Relaxed structures from a DFT study of Ni on W's site at the 1/2⟨111⟩ edge dislocation in W (Im-3m)

They can include metastable forms and reference structures, such as a clean host or a free molecule. Learned potentials proposed many of the starting structures, and made any amorphous part.

The defect in the dipole's cell (NiW608), relaxed in PBEsol with the first 428 atoms held:
609
Lattice="39.8148 0 0 0.4843 31.2347 -2.5757 0 0 7.7272" pbc="T T T"
W 19.298 15.622 -1.289
W 0.711 15.689 -1.291
W 3.355 15.82 -1.294
W 16.659 15.759 -1.286
W 6.01 15.929 -1.294
W 14.012 15.882 -1.284
W 8.679 15.984 -1.291
W 11.351 15.967 -1.287
W 0.592 20.234 -1.29
W 3.272 20.339 -1.292
W 16.762 20.297 -1.286
W 5.967 20.417 -1.292
W 11.377 20.444 -1.288
W 14.076 20.389 -1.286
W 8.672 20.455 -1.29
W 0.388 24.712 -1.285
W 3.152 24.807 -1.289
W 16.925 24.777 -1.291
W 5.909 24.88 -1.291
W 8.663 24.918 -1.29
W 11.415 24.911 -1.289
W 14.168 24.861 -1.289
W 19.92 29.047 -1.291
W 40.011 29.091 -1.287
W 3.028 29.21 -1.289
W 17.08 29.177 -1.29
W 5.849 29.31 -1.29
W 14.257 29.289 -1.29
W 8.653 29.368 -1.291
W 11.45 29.361 -1.29
W 5.374 9.097 -0.057
W 7.901 9.272 -0.063
W 0.574 0.068 -0.001
W 17.627 0.074 -0.002
W 3.426 0.197 -0.001
W 14.772 0.211 -0.003
W 6.273 0.311 -0.003
W 11.928 0.324 0
W 9.102 0.365 -0.002
W 26.237 4.12 -0.001
W 29.012 4.095 0
W 31.789 4.123 0.001
W 23.455 4.192 0
W 34.573 4.195 0
W 20.657 4.295 0.002
W 37.372 4.295 -0.003
W 0.37 4.408 -0.006
W 17.84 4.415 0.005
W 3.21 4.536 -0.01
W 14.991 4.553 0.006
W 6.105 4.687 -0.01
W 12.079 4.715 -0.001
W 9.093 4.819 0
W 23.569 8.638 -0.002
W 26.292 8.576 -0.002
W 29.019 8.553 -0.001
W 31.748 8.574 0.001
W 34.474 8.634 0.002
W 20.855 8.729 0.001
W 37.193 8.722 -0.002
W 18.154 8.838 0.008
W 39.901 8.827 -0.008
W 2.76 8.949 -0.023
W 15.489 8.968 0.026
W 10.375 9.293 0.041
W 37.052 13.234 0.002
W 21.007 13.252 -0.003
W 18.364 13.384 -0.001
W 39.701 13.363 0
W 2.523 13.502 -0.004
W 15.731 13.528 0.002
W 5.157 13.643 -0.005
W 7.801 13.742 -0.004
W 13.098 13.666 0.002
W 10.452 13.753 0
W 18.472 17.949 0.001
W 39.592 17.923 -0.003
W 2.43 18.047 -0.005
W 5.097 18.148 -0.005
W 15.82 18.071 0.002
W 7.779 18.21 -0.003
W 10.468 18.217 0
W 13.151 18.166 0.002
W 2.308 22.552 -0.002
W 5.031 22.632 -0.004
W 15.933 22.578 -0.001
W 7.758 22.681 -0.003
W 10.486 22.687 -0.001
W 13.212 22.651 0
W 18.875 26.91 -0.005
W 39.164 26.873 0.003
W 2.158 26.983 0
W 16.072 27.02 -0.002
W 4.952 27.076 -0.002
W 7.733 27.134 -0.003
W 10.508 27.145 -0.002
W 13.285 27.104 -0.001
W 21.919 31.124 0
W 36.119 31.087 -0.002
W 38.972 31.217 -0.001
W 12.895 9.13 0.063
W 7.845 6.914 1.249
W 25.276 1.925 1.288
W 28.078 1.872 1.288
W 30.875 1.887 1.288
W 22.458 2.027 1.288
W 33.685 1.962 1.288
W 36.509 2.071 1.286
W 19.623 2.152 1.289
W 39.346 2.193 1.285
W 2.385 2.325 1.284
W 16.77 2.29 1.288
W 13.895 2.44 1.286
W 5.261 2.468 1.286
W 8.141 2.579 1.282
W 11.014 2.568 1.288
W 28.098 6.325 1.287
W 30.85 6.332 1.288
W 22.591 6.436 1.289
W 25.346 6.362 1.287
W 33.605 6.383 1.288
W 19.829 6.534 1.292
W 36.365 6.465 1.286
W 17.058 6.646 1.3
W 39.13 6.564 1.281
W 2.091 6.674 1.271
W 4.908 6.789 1.259
W 14.248 6.765 1.31
W 11.331 6.902 1.325
W 25.418 10.831 1.284
W 28.12 10.79 1.286
W 30.826 10.796 1.288
W 33.528 10.847 1.29
W 22.728 10.913 1.284
W 36.219 10.936 1.29
W 20.054 11.022 1.287
W 38.894 11.047 1.287
W 17.401 11.149 1.293
W 1.731 11.175 1.279
W 4.355 11.326 1.27
W 14.775 11.3 1.302
W 6.958 11.479 1.267
W 9.565 11.543 1.288
W 12.173 11.461 1.306
W 38.766 15.598 1.287
W 1.592 15.734 1.284
W 17.539 15.714 1.289
W 14.896 15.844 1.292
W 4.239 15.86 1.281
W 12.24 15.945 1.29
W 6.899 15.955 1.283
W 9.57 15.986 1.287
W 1.483 20.271 1.284
W 17.653 20.261 1.288
W 4.169 20.369 1.283
W 6.868 20.435 1.285
W 12.278 20.431 1.289
W 14.973 20.361 1.29
W 9.574 20.457 1.287
W 1.309 24.746 1.289
W 17.845 24.745 1.283
W 4.072 24.835 1.286
W 15.086 24.836 1.286
W 6.828 24.898 1.285
W 9.58 24.921 1.286
W 12.332 24.899 1.287
W 38.115 29.006 1.289
W 1.141 29.131 1.288
W 18.025 29.135 1.285
W 3.97 29.246 1.286
W 6.786 29.336 1.285
W 12.383 29.343 1.285
W 15.196 29.255 1.286
W 9.586 29.374 1.285
W 3.644 8.994 2.544
W 6.228 9.16 2.504
W 8.746 9.3 2.54
W 18.579 0.028 2.575
W 1.525 0.112 2.575
W 4.377 0.238 2.574
W 15.724 0.166 2.573
W 7.218 0.338 2.571
W 12.874 0.291 2.574
W 10.042 0.362 2.574
W 27.163 4.106 2.575
W 29.937 4.099 2.576
W 32.716 4.143 2.576
W 24.384 4.164 2.575
W 35.505 4.226 2.575
W 21.591 4.258 2.577
W 38.308 4.331 2.572
W 1.313 4.449 2.568
W 18.781 4.373 2.579
W 15.946 4.505 2.583
W 4.167 4.583 2.566
W 7.089 4.737 2.574
W 13.058 4.661 2.581
W 10.076 4.81 2.566
W 24.476 8.614 2.573
W 27.2 8.563 2.574
W 29.928 8.555 2.576
W 32.656 8.59 2.577
W 21.758 8.696 2.575
W 35.381 8.661 2.577
W 19.052 8.8 2.581
W 38.098 8.755 2.572
W 0.982 8.865 2.564
W 16.375 8.921 2.593
W 13.754 9.07 2.625
W 11.222 9.255 2.642
W 21.891 13.211 2.572
W 19.244 13.339 2.574
W 37.936 13.276 2.577
W 0.766 13.408 2.574
W 16.608 13.479 2.577
W 3.401 13.55 2.571
W 13.976 13.623 2.578
W 6.037 13.683 2.571
W 11.336 13.732 2.577
W 8.685 13.758 2.573
W 0.66 17.966 2.572
W 16.705 18.033 2.577
W 3.317 18.084 2.57
W 14.043 18.138 2.578
W 5.99 18.174 2.571
W 8.675 18.219 2.573
W 11.364 18.205 2.576
W 0.498 22.487 2.577
W 16.838 22.548 2.574
W 3.215 22.581 2.572
W 14.12 22.63 2.576
W 5.939 22.653 2.572
W 8.667 22.688 2.573
W 11.395 22.68 2.575
W 40.102 26.911 2.577
W 3.09 27.016 2.574
W 17.005 26.986 2.572
W 5.88 27.1 2.573
W 8.658 27.144 2.573
W 11.433 27.137 2.574
W 14.212 27.08 2.574
W 22.871 31.078 2.576
W 37.07 31.13 2.574
W 20.015 31.216 2.575
W 3.022 6.712 3.841
W 5.87 6.835 3.829
W 5.223 11.382 3.842
W 7.826 11.514 3.846
W 26.212 1.9 3.864
W 29.01 1.869 3.864
W 31.81 1.906 3.864
W 23.399 1.989 3.863
W 34.625 1.996 3.863
W 20.57 2.109 3.864
W 37.454 2.111 3.861
W 0.48 2.236 3.86
W 17.724 2.243 3.864
W 3.342 2.372 3.86
W 14.856 2.39 3.862
W 6.223 2.512 3.862
W 11.973 2.532 3.86
W 9.099 2.584 3.859
W 26.263 6.345 3.862
W 29.015 6.322 3.863
W 31.768 6.345 3.864
W 23.51 6.408 3.863
W 34.524 6.407 3.863
W 20.75 6.499 3.866
W 37.286 6.497 3.86
W 0.238 6.599 3.854
W 17.984 6.607 3.872
W 15.193 6.724 3.884
W 8.96 6.919 3.85
W 12.319 6.864 3.899
W 26.318 10.813 3.861
W 29.022 10.786 3.862
W 31.728 10.808 3.864
W 23.624 10.882 3.859
W 34.427 10.874 3.866
W 20.943 10.983 3.861
W 37.113 10.971 3.865
W 18.283 11.105 3.866
W 39.78 11.088 3.86
W 2.609 11.222 3.852
W 15.648 11.246 3.874
W 13.041 11.413 3.883
W 10.437 11.53 3.874
W 39.646 15.643 3.862
W 18.419 15.668 3.863
W 2.473 15.778 3.858
W 15.778 15.802 3.867
W 5.124 15.897 3.857
W 13.127 15.916 3.867
W 7.788 15.974 3.86
W 10.46 15.981 3.864
W 2.377 20.306 3.859
W 15.868 20.331 3.865
W 5.068 20.395 3.859
W 7.77 20.447 3.861
W 13.178 20.412 3.865
W 10.476 20.453 3.863
W 2.231 24.778 3.863
W 16.005 24.808 3.861
W 4.99 24.859 3.861
W 7.746 24.911 3.861
W 10.498 24.919 3.862
W 13.25 24.882 3.862
W 39.063 29.049 3.864
W 18.971 29.092 3.86
W 2.086 29.171 3.863
W 16.137 29.217 3.861
W 4.91 29.28 3.861
W 13.319 29.319 3.861
W 7.72 29.356 3.861
W 10.518 29.371 3.861
W 16.676 0.12 5.149
W 5.325 0.277 5.149
W 13.822 0.253 5.149
W 8.161 0.356 5.148
W 36.438 4.259 5.149
W 39.246 4.369 5.146
W 2.259 4.491 5.142
W 5.133 4.634 5.141
W 11.078 4.768 5.137
W 25.384 8.593 5.149
W 39.001 8.79 5.146
W 1.873 8.905 5.135
W 4.513 9.043 5.108
W 7.064 9.223 5.073
W 20.125 13.295 5.148
W 1.645 13.455 5.149
W 4.278 13.598 5.146
W 6.918 13.717 5.147
W 1.544 18.008 5.147
W 4.206 18.118 5.146
W 6.884 18.195 5.147
W 17.742 22.515 5.148
W 4.122 22.608 5.147
W 6.848 22.669 5.148
W 17.939 26.949 5.147
W 6.806 27.119 5.148
W 9.583 27.148 5.149
W 15.141 27.052 5.149
W 39.438 0.025 5.15
W 2.475 0.155 5.151
W 10.984 0.347 5.151
W 25.311 4.14 5.151
W 28.088 4.098 5.151
W 30.863 4.108 5.152
W 22.524 4.224 5.152
W 33.644 4.167 5.151
W 19.72 4.334 5.154
W 16.896 4.459 5.158
W 14.028 4.606 5.156
W 8.095 4.783 5.159
W 28.11 8.556 5.15
W 30.838 8.562 5.152
W 33.565 8.611 5.153
W 22.663 8.666 5.15
W 36.287 8.69 5.151
W 19.952 8.763 5.154
W 17.263 8.878 5.163
W 14.616 9.017 5.187
W 12.057 9.2 5.225
W 9.556 9.3 5.156
W 36.167 13.195 5.154
W 38.819 13.319 5.152
W 17.486 13.431 5.151
W 14.854 13.577 5.154
W 12.218 13.703 5.154
W 9.568 13.762 5.15
W 17.589 17.992 5.153
W 14.932 18.106 5.154
W 9.572 18.221 5.15
W 12.259 18.189 5.153
W 1.403 22.52 5.151
W 15.027 22.606 5.151
W 9.577 22.69 5.15
W 12.304 22.668 5.151
W 1.223 26.947 5.152
W 4.022 27.047 5.15
W 12.358 27.123 5.15
W 35.168 31.045 5.15
W 20.968 31.17 5.151
W 38.021 31.173 5.15
W 27.145 1.883 6.44
W 29.943 1.875 6.44
W 32.746 1.932 6.439
W 24.338 1.955 6.439
W 35.567 2.032 6.438
W 21.515 2.067 6.44
W 18.675 2.197 6.44
W 38.399 2.151 6.436
W 1.431 2.28 6.436
W 15.814 2.339 6.439
W 4.301 2.42 6.437
W 12.933 2.49 6.436
W 7.182 2.55 6.436
W 10.057 2.582 6.439
W 27.181 6.332 6.438
W 29.933 6.325 6.439
W 24.428 6.383 6.439
W 32.686 6.362 6.44
W 35.444 6.435 6.438
W 21.671 6.467 6.441
W 38.208 6.53 6.435
W 1.163 6.636 6.426
W 18.907 6.569 6.446
W 3.961 6.749 6.413
W 6.849 6.882 6.393
W 27.219 10.799 6.437
W 29.924 10.788 6.439
W 32.629 10.825 6.441
W 21.835 10.947 6.436
W 24.52 10.855 6.435
W 35.324 10.903 6.442
W 38.005 11.008 6.439
W 0.849 11.131 6.433
W 19.167 11.063 6.44
W 16.523 11.196 6.447
W 3.483 11.273 6.424
W 6.089 11.435 6.417
W 8.694 11.537 6.429
W 16.128 6.685 6.456
W 13.293 6.811 6.466
W 10.273 6.922 6.451
W 13.906 11.357 6.457
W 11.304 11.501 6.455
W 29.898 19.716 -1.28
W 27.311 19.761 -1.288
W 32.492 19.826 -1.258
W 24.704 19.9 -1.306
W 35.1 19.98 -1.273
W 22.082 20.053 -1.299
W 37.741 20.114 -1.282
W 19.434 20.183 -1.291
W 28.381 24.212 -1.266
W 25.308 24.437 -1.325
W 34.634 24.494 -1.262
W 22.474 24.559 -1.307
W 37.431 24.605 -1.275
W 19.692 24.674 -1.296
W 28.542 28.644 -1.29
W 25.67 28.747 -1.289
W 31.407 28.681 -1.284
W 34.291 28.822 -1.288
W 22.785 28.903 -1.289
W 37.163 28.962 -1.286
W 31.769 24.357 -1.236
W 26.622 22.091 -0.098
W 29.024 13.024 -0.001
W 23.664 13.139 -0.004
W 26.338 13.057 -0.004
W 31.712 13.051 0.002
W 34.389 13.126 0.003
W 26.38 17.544 -0.004
W 29.027 17.485 0
W 31.676 17.532 0.004
W 23.746 17.674 -0.006
W 34.312 17.654 0.005
W 21.114 17.817 -0.002
W 36.947 17.792 0.002
Ni 29.028 21.798 -0.006
W 24.017 22.234 -0.039
W 34.038 22.21 0.041
W 36.703 22.339 0.016
W 21.35 22.367 -0.015
W 18.649 22.48 -0.005
W 39.405 22.451 0.004
W 27.532 26.443 0.003
W 30.5 26.432 -0.003
W 24.576 26.636 -0.008
W 33.46 26.611 0.01
W 21.704 26.784 -0.009
W 36.335 26.751 0.008
W 27.614 30.889 -0.002
W 30.433 30.881 0.003
W 24.777 30.987 -0.001
W 33.267 30.963 0.001
W 31.436 22.072 0.1
W 26.268 24.373 1.24
W 25.47 15.33 1.282
W 28.136 15.265 1.286
W 30.808 15.273 1.29
W 22.82 15.446 1.283
W 33.471 15.351 1.293
W 36.121 15.468 1.29
W 20.179 15.578 1.286
W 28.159 19.723 1.28
W 30.748 19.749 1.288
W 25.566 19.844 1.258
W 33.355 19.878 1.306
W 22.958 20.005 1.273
W 35.976 20.027 1.299
W 20.318 20.142 1.282
W 38.625 20.155 1.29
W 29.633 24.209 1.266
W 32.729 24.416 1.33
W 23.408 24.519 1.264
W 35.569 24.531 1.308
W 20.615 24.637 1.276
W 38.354 24.641 1.296
W 29.496 28.64 1.292
W 26.632 28.697 1.285
W 32.369 28.726 1.29
W 23.745 28.852 1.288
W 35.252 28.871 1.289
W 20.873 29 1.285
W 27.395 21.986 2.45
W 24.862 22.177 2.522
W 27.232 13.039 2.573
W 29.92 13.027 2.576
W 24.554 13.108 2.571
W 32.606 13.071 2.578
W 35.278 13.161 2.579
W 27.259 17.509 2.573
W 29.912 17.492 2.576
W 24.624 17.629 2.569
W 32.553 17.572 2.577
W 35.189 17.699 2.58
W 21.992 17.769 2.571
W 37.826 17.836 2.576
W 19.355 17.906 2.576
W 29.844 21.935 2.618
W 32.346 22.091 2.647
W 22.232 22.325 2.555
W 34.937 22.254 2.604
W 19.55 22.445 2.568
W 37.607 22.378 2.586
W 28.526 26.395 2.572
W 31.486 26.484 2.574
W 25.549 26.576 2.571
W 22.654 26.739 2.566
W 34.427 26.661 2.586
W 37.282 26.793 2.583
W 19.816 26.87 2.57
W 25.725 30.948 2.574
W 28.553 30.874 2.576
W 31.375 30.9 2.579
W 34.216 31.002 2.577
W 26.428 19.791 3.841
W 23.829 19.949 3.845
W 27.284 24.316 3.828
W 24.357 24.477 3.836
W 21.543 24.598 3.847
W 26.356 15.302 3.859
W 29.026 15.257 3.863
W 31.698 15.293 3.867
W 23.701 15.404 3.858
W 34.356 15.387 3.868
W 21.058 15.532 3.86
W 37.003 15.511 3.865
W 29.029 19.695 3.863
W 31.629 19.776 3.887
W 34.23 19.925 3.882
W 21.201 20.098 3.856
W 36.857 20.071 3.871
W 18.545 20.223 3.863
W 39.514 20.196 3.863
W 30.742 24.305 3.903
W 33.682 24.454 3.894
W 36.501 24.568 3.881
W 18.768 24.71 3.857
W 39.279 24.677 3.869
W 27.59 28.662 3.859
W 30.448 28.652 3.869
W 24.71 28.796 3.864
W 33.327 28.77 3.863
W 36.208 28.917 3.865
W 21.828 28.953 3.861
W 28.129 13.03 5.149
W 25.445 13.08 5.147
W 22.778 13.175 5.147
W 25.504 17.587 5.149
W 22.87 17.721 5.146
W 28.216 21.94 5.101
W 25.715 22.114 5.085
W 23.118 22.28 5.125
W 20.447 22.408 5.141
W 23.61 26.69 5.142
W 20.757 26.828 5.144
W 26.671 30.914 5.149
W 30.817 13.034 5.153
W 33.499 13.097 5.155
W 28.143 17.497 5.151
W 30.796 17.501 5.153
W 33.433 17.611 5.157
W 36.068 17.746 5.156
W 20.235 17.862 5.151
W 38.708 17.881 5.15
W 33.195 22.154 5.209
W 35.822 22.296 5.174
W 38.504 22.415 5.159
W 29.506 26.392 5.157
W 26.546 26.501 5.154
W 32.486 26.555 5.157
W 35.384 26.708 5.162
W 38.224 26.833 5.156
W 29.494 30.87 5.152
W 32.32 30.928 5.154
W 23.826 31.03 5.151
W 30.665 21.973 5.278
W 27.246 15.279 6.435
W 29.916 15.262 6.44
W 32.585 15.319 6.444
W 24.585 15.366 6.433
W 35.239 15.427 6.443
W 21.938 15.488 6.435
W 37.884 15.555 6.44
